Relaxed structures from a DFT study of cyclo[CH2CH2CH2CH2CH2] adsorbed on Ru(0001)

They can include metastable forms and reference structures, such as a clean host or a free molecule. Learned potentials proposed many of the starting structures, and made any amorphous part.

A slab (C5H10Ru64), relaxed in rev-vdW-DF2 with the first 32 atoms held:
79
Lattice="10.8425 0 0 -5.4212 9.3898 0 0 0 25" pbc="T T F"
Ru 0 1.565 6
Ru 2.711 1.565 6
Ru 5.421 1.565 6
Ru 8.132 1.565 6
Ru -1.355 3.912 6
Ru 1.355 3.912 6
Ru 4.066 3.912 6
Ru 6.777 3.912 6
Ru -2.711 6.26 6
Ru 0 6.26 6
Ru 2.711 6.26 6
Ru 5.421 6.26 6
Ru -4.066 8.607 6
Ru -1.355 8.607 6
Ru 1.355 8.607 6
Ru 4.066 8.607 6
Ru 1.355 0.783 8.138
Ru 4.066 0.783 8.138
Ru 6.777 0.783 8.138
Ru 9.487 0.783 8.138
Ru 0 3.13 8.138
Ru 2.711 3.13 8.138
Ru 5.421 3.13 8.138
Ru 8.132 3.13 8.138
Ru -1.355 5.477 8.138
Ru 1.355 5.477 8.138
Ru 4.066 5.477 8.138
Ru 6.777 5.477 8.138
Ru -2.711 7.825 8.138
Ru 0 7.825 8.138
Ru 2.711 7.825 8.138
Ru 5.421 7.825 8.138
Ru 0.007 1.561 10.268
Ru 2.719 1.559 10.269
Ru 5.426 1.558 10.266
Ru 8.137 1.561 10.27
Ru -1.348 3.908 10.272
Ru 1.361 3.911 10.268
Ru 4.072 3.908 10.268
Ru 6.783 3.909 10.267
Ru -2.705 6.256 10.269
Ru 0.008 6.255 10.273
Ru 2.714 6.255 10.267
Ru 5.43 6.255 10.268
Ru -4.058 8.603 10.273
Ru -1.35 8.604 10.272
Ru 1.363 8.604 10.271
Ru 4.072 8.602 10.269
Ru 1.357 0.786 12.332
Ru 4.064 0.791 12.331
Ru 6.784 0.793 12.329
Ru 9.489 0.78 12.332
Ru 0.007 3.123 12.331
Ru 2.712 3.128 12.334
Ru 5.423 3.125 12.333
Ru 8.129 3.123 12.33
Ru -1.358 5.461 12.341
Ru 1.366 5.467 12.331
Ru 4.067 5.477 12.333
Ru 6.765 5.467 12.329
Ru -2.724 7.825 12.34
Ru 0.014 7.832 12.345
Ru 2.724 7.821 12.329
Ru 5.418 7.821 12.331
H -1.515 5.548 14.542
H 0.161 7.983 14.48
H -2.71 7.517 14.61
H 0.715 5.758 15.367
C -1.475 5.984 15.579
C -2.292 7.294 15.628
C 0.054 7.852 15.598
H -1.545 9.374 15.566
C -0.024 6.362 15.921
C -1.304 8.402 16.027
H 0.923 8.374 16.024
H -1.881 5.19 16.221
H -3.171 7.235 16.284
H 0.169 6.209 16.997
H -1.31 8.546 17.121

A slab (C5H10Ru64), relaxed in rev-vdW-DF2 with the first 32 atoms held:
79
Lattice="10.8425 0 0 -5.4212 9.3898 0 0 0 25" pbc="T T F"
Ru 0 1.565 6
Ru 2.711 1.565 6
Ru 5.421 1.565 6
Ru 8.132 1.565 6
Ru -1.355 3.912 6
Ru 1.355 3.912 6
Ru 4.066 3.912 6
Ru 6.777 3.912 6
Ru -2.711 6.26 6
Ru 0 6.26 6
Ru 2.711 6.26 6
Ru 5.421 6.26 6
Ru -4.066 8.607 6
Ru -1.355 8.607 6
Ru 1.355 8.607 6
Ru 4.066 8.607 6
Ru 1.355 0.783 8.138
Ru 4.066 0.783 8.138
Ru 6.777 0.783 8.138
Ru 9.487 0.783 8.138
Ru 0 3.13 8.138
Ru 2.711 3.13 8.138
Ru 5.421 3.13 8.138
Ru 8.132 3.13 8.138
Ru -1.355 5.477 8.138
Ru 1.355 5.477 8.138
Ru 4.066 5.477 8.138
Ru 6.777 5.477 8.138
Ru -2.711 7.825 8.138
Ru 0 7.825 8.138
Ru 2.711 7.825 8.138
Ru 5.421 7.825 8.138
Ru 0.006 1.56 10.269
Ru 2.717 1.56 10.271
Ru 5.426 1.56 10.269
Ru 8.141 1.56 10.268
Ru -1.347 3.91 10.271
Ru 1.364 3.908 10.267
Ru 4.072 3.909 10.271
Ru 6.784 3.911 10.269
Ru -2.704 6.254 10.27
Ru 0.006 6.256 10.267
Ru 2.719 6.255 10.267
Ru 5.429 6.256 10.271
Ru -4.059 8.604 10.276
Ru -1.347 8.604 10.27
Ru 1.362 8.601 10.271
Ru 4.073 8.604 10.269
Ru 1.358 0.792 12.341
Ru 4.078 0.79 12.331
Ru 6.779 0.778 12.332
Ru 9.478 0.788 12.326
Ru 0.002 3.133 12.33
Ru 2.716 3.133 12.334
Ru 5.423 3.129 12.332
Ru 8.136 3.13 12.332
Ru -1.347 5.464 12.329
Ru 1.358 5.476 12.334
Ru 4.066 5.47 12.333
Ru 6.776 5.463 12.331
Ru -2.694 7.816 12.345
Ru 0.016 7.824 12.329
Ru 2.708 7.822 12.33
Ru 5.414 7.817 12.34
H -2.508 7.717 14.47
H 1.136 0.654 14.577
H 5.409 8.046 14.558
H 6.655 6.202 15.422
H 3.342 0.52 15.483
C 1.158 0.193 15.602
C -2.657 7.783 15.588
C 5.816 8.241 15.588
C -4 7.153 15.947
H -1.778 7.277 16.016
C -2.81 9.25 15.98
H 4.929 8.235 16.237
H 0.7 0.95 16.254
H 6.814 6.942 17.03
H -2.663 9.356 17.068

A slab (C5H10Ru64), relaxed in rev-vdW-DF2 with the first 32 atoms held:
79
Lattice="10.8425 0 0 -5.4212 9.3898 0 0 0 25" pbc="T T F"
Ru 0 1.565 6
Ru 2.711 1.565 6
Ru 5.421 1.565 6
Ru 8.132 1.565 6
Ru -1.355 3.912 6
Ru 1.355 3.912 6
Ru 4.066 3.912 6
Ru 6.777 3.912 6
Ru -2.711 6.26 6
Ru 0 6.26 6
Ru 2.711 6.26 6
Ru 5.421 6.26 6
Ru -4.066 8.607 6
Ru -1.355 8.607 6
Ru 1.355 8.607 6
Ru 4.066 8.607 6
Ru 1.355 0.783 8.138
Ru 4.066 0.783 8.138
Ru 6.777 0.783 8.138
Ru 9.487 0.783 8.138
Ru 0 3.13 8.138
Ru 2.711 3.13 8.138
Ru 5.421 3.13 8.138
Ru 8.132 3.13 8.138
Ru -1.355 5.477 8.138
Ru 1.355 5.477 8.138
Ru 4.066 5.477 8.138
Ru 6.777 5.477 8.138
Ru -2.711 7.825 8.138
Ru 0 7.825 8.138
Ru 2.711 7.825 8.138
Ru 5.421 7.825 8.138
Ru 0.007 1.562 10.267
Ru 2.718 1.561 10.272
Ru 5.427 1.563 10.269
Ru 8.138 1.561 10.268
Ru -1.347 3.907 10.268
Ru 1.361 3.908 10.269
Ru 4.074 3.907 10.272
Ru 6.78 3.908 10.267
Ru -2.704 6.254 10.269
Ru 0.008 6.256 10.273
Ru 2.717 6.256 10.273
Ru 5.43 6.257 10.271
Ru -4.06 8.604 10.27
Ru -1.348 8.604 10.268
Ru 1.364 8.601 10.269
Ru 4.071 8.601 10.266
Ru 1.353 0.775 12.33
Ru 4.073 0.776 12.332
Ru 6.779 0.78 12.334
Ru 9.49 0.778 12.333
Ru -0.011 3.12 12.329
Ru 2.708 3.114 12.341
Ru 5.432 3.119 12.331
Ru 8.133 3.13 12.333
Ru -1.358 5.474 12.331
Ru 1.343 5.478 12.341
Ru 4.082 5.484 12.345
Ru 6.791 5.473 12.328
Ru -2.708 7.822 12.332
Ru 0.002 7.829 12.332
Ru 2.71 7.833 12.331
Ru 5.428 7.835 12.329
H 2.514 3.224 14.549
H 4.291 5.584 14.473
H 1.398 5.24 14.592
H 4.746 3.351 15.384
H 2.635 7.056 15.529
C 2.566 3.667 15.582
C 1.803 5.009 15.614
C 4.17 5.472 15.591
C 4.03 3.989 15.929
H 5.058 5.962 16.017
C 2.834 6.082 16.005
H 2.125 2.897 16.23
H 0.919 4.994 16.267
H 4.212 3.84 17.007
H 2.827 6.241 17.097
